Relaxed crystal structures

GeTaS4 (I-42m), relaxed in r2SCAN+rVV10:
{"group": "I-42m", "cell": {"a": 5.236, "c": 10.649}, "sites": [["Ge", "2a", 0, 0, 0], ["Ta", "2b", 0, 0, 0.5], ["S", "8i", 0.249, 0.249, 0.3724]]}

GeTaS4 (C2/m), relaxed in r2SCAN+rVV10:
{"group": "C2/m", "cell": {"a": 11.781, "b": 7.106, "c": 6.363, "beta": 86.67}, "sites": [["Ta", "4g", 0, 0.2161, 0], ["Ge", "4i", 0.3038, 0, 0.1823], ["S", "4i", 0.1091, 0, 0.1999], ["S", "4i", 0.3811, 0, 0.8576], ["S", "8j", 0.3737, 0.2573, 0.3142]]}

GeTaS4 (Amm2), relaxed in r2SCAN+rVV10:
{"group": "Amm2", "cell": {"a": 3.393, "b": 27.033, "c": 5.777}, "sites": [["Ge", "4d", 0, 0.2123, 0], ["Ta", "2a", 0, 0, 0.4654], ["Ta", "2b", 0.5, 0, 0.9649], ["S", "4d", 0, 0.0571, 0.7975], ["S", "4d", 0, 0.2099, 0.3839], ["S", "4e", 0.5, 0.0572, 0.2975], ["S", "4e", 0.5, 0.1664, 0.8756]]}

GeTaS4 (P2/m), relaxed in r2SCAN+rVV10:
{"group": "P2/m", "cell": {"a": 5.786, "b": 3.39, "c": 78.122, "beta": 88.56}, "sites": [["Ta", "2m", 0.9851, 0, 0.039], ["Ta", "2n", 0.487, 0.5, 0.039], ["S", "2m", 0.3248, 0, 0.0193], ["S", "2n", 0.8253, 0.5, 0.0191], ["S", "2m", 0.3114, 0, 0.0587], ["S", "2n", 0.8118, 0.5, 0.0588], ["Ta", "2m", 0.9621, 0, 0.1169], ["Ta", "2n", 0.4601, 0.5, 0.1169], ["S", "2m", 0.6358, 0, 0.0972], ["S", "2n", 0.1354, 0.5, 0.0971], ["S", "2m", 0.6224, 0, 0.1367], ["S", "2n", 0.1219, 0.5, 0.1368], ["Ta", "2m", 0.9322, 0, 0.1949], ["Ta", "2n", 0.4349, 0.5, 0.1948], ["S", "2m", 0.2717, 0, 0.1752], ["S", "2n", 0.7728, 0.5, 0.1751], ["S", "2m", 0.2589, 0, 0.2145], ["S", "2n", 0.7593, 0.5, 0.2149], ["S", "2n", 0.3181, 0.5, 0.2525], ["Ge", "2m", 0.4363, 0, 0.2684], ["S", "2m", 0.8201, 0, 0.2677], ["Ge", "2m", 0.9275, 0, 0.2946], ["S", "2m", 0.3107, 0, 0.2953], ["S", "2n", 0.7971, 0.5, 0.3105], ["S", "2n", 0.2871, 0.5, 0.3398], ["Ge", "2m", 0.4062, 0, 0.3557], ["S", "2m", 0.79, 0, 0.3552], ["Ge", "2m", 0.8973, 0, 0.3821], ["S", "2m", 0.2806, 0, 0.3826], ["S", "2n", 0.7675, 0.5, 0.398], ["S", "2n", 0.2575, 0.5, 0.4273], ["Ge", "2m", 0.3765, 0, 0.4432], ["S", "2m", 0.7602, 0, 0.4426], ["Ge", "2m", 0.8675, 0, 0.4695], ["S", "2m", 0.2508, 0, 0.4701], ["S", "2n", 0.7377, 0.5, 0.4854]]}

GeTaS4 (Imm2), relaxed in r2SCAN+rVV10:
{"group": "Imm2", "cell": {"a": 3.43, "b": 81.51, "c": 10.971}, "sites": [["Ta", "2a", 0, 0, 0], ["Ta", "2a", 0, 0, 0.5001], ["Ta", "2b", 0, 0.5, 0.7488], ["Ta", "2b", 0, 0.5, 0.2489], ["S", "4d", 0, 0.0193, 0.1683], ["S", "4d", 0, 0.0193, 0.6684], ["S", "4d", 0, 0.5191, 0.918], ["S", "4d", 0, 0.5192, 0.418], ["Ta", "4d", 0, 0.0754, 0.0159], ["Ta", "4d", 0, 0.0748, 0.5158], ["Ta", "4d", 0, 0.5752, 0.7647], ["Ta", "4d", 0, 0.5751, 0.2649], ["S", "4d", 0, 0.056, 0.346], ["S", "4d", 0, 0.0561, 0.8476], ["S", "4d", 0, 0.5561, 0.596], ["S", "4d", 0, 0.5557, 0.0973], ["S", "4d", 0, 0.0943, 0.3476], ["S", "4d", 0, 0.0945, 0.846], ["S", "4d", 0, 0.5946, 0.5972], ["S", "4d", 0, 0.5941, 0.0955], ["S", "4d", 0, 0.6341, 0.45], ["S", "4d", 0, 0.6339, 0.786], ["S", "4d", 0, 0.6348, 0.119], ["Ge", "4d", 0, 0.1516, -0.0488], ["Ge", "4d", 0, 0.1514, 0.2852], ["Ge", "4d", 0, 0.1522, 0.6186], ["S", "4d", 0, 0.1681, 0.1187], ["S", "4d", 0, 0.1685, 0.4497], ["S", "4d", 0, 0.1687, 0.7866], ["S", "4d", 0, 0.6996, 0.4523], ["S", "4d", 0, 0.6996, 0.7846], ["S", "4d", 0, 0.6995, 0.1183], ["Ge", "4d", 0, 0.7163, 0.6184], ["Ge", "4d", 0, 0.7162, -0.0484], ["Ge", "4d", 0, 0.7162, 0.2852], ["S", "4d", 0, 0.2338, 0.1184], ["S", "4d", 0, 0.2336, 0.4518], ["S", "4d", 0, 0.2336, 0.785]]}

GeTaS4 (P21/m), relaxed in r2SCAN+rVV10:
{"group": "P2_1/m", "cell": {"a": 12.028, "b": 3.388, "c": 5.848, "beta": 90.57}, "sites": [["Ta", "2e", 0.1135, 0.25, 0.0049], ["Ge", "2e", 0.6222, 0.25, 0.0011], ["S", "2e", 0.2897, 0.25, 0.2304], ["S", "2e", 0.7941, 0.25, 0.2353], ["S", "2e", 0.9575, 0.25, 0.7309], ["S", "2e", 0.458, 0.25, 0.7627]]}

GeTaS4 (C2/m), relaxed in r2SCAN+rVV10:
{"group": "C2/m", "cell": {"a": 12.857, "b": 3.435, "c": 13.239, "beta": 109.22}, "sites": [["Ta", "4i", 0.1484, 0, 0.3825], ["S", "4i", 0.2005, 0, 0.5834], ["S", "4i", 0.1527, 0, 0.2034], ["S", "4i", 0.5174, 0, 0.367], ["Ge", "4i", 0.9833, 0, 0.0858], ["S", "4i", 0.3757, 0, 0.0952]]}

GeTaS4 (P21/m), relaxed in r2SCAN+rVV10:
{"group": "P2_1/m", "cell": {"a": 5.766, "b": 3.394, "c": 26.611, "beta": 96.24}, "sites": [["Ge", "2e", 0.1842, 0.25, 0.0895], ["Ge", "2e", 0.7249, 0.25, 0.1692], ["Ta", "2e", 0.6891, 0.25, 0.3846], ["Ta", "2e", 0.8079, 0.25, 0.6147], ["S", "2e", -0.0049, 0.25, 0.327], ["S", "2e", 0.0511, 0.25, 0.4433], ["S", "2e", 0.1314, 0.25, 0.7834], ["S", "2e", 0.3394, 0.25, 0.1691], ["S", "2e", 0.4466, 0.25, 0.5566], ["S", "2e", 0.5072, 0.25, 0.6742], ["S", "2e", 0.7197, 0.25, 0.9581], ["S", "2e", 0.7992, 0.25, 0.0897]]}

GeS2 (Pnma), relaxed in r2SCAN+rVV10:
{"group": "Pnma", "cell": {"a": 5.839, "b": 3.472, "c": 13.648}, "sites": [["Ge", "4c", 0.1404, 0.25, 0.172], ["S", "4c", 0.7581, 0.25, 0.1743], ["S", "4c", 0.7442, 0.25, 0.9193]]}
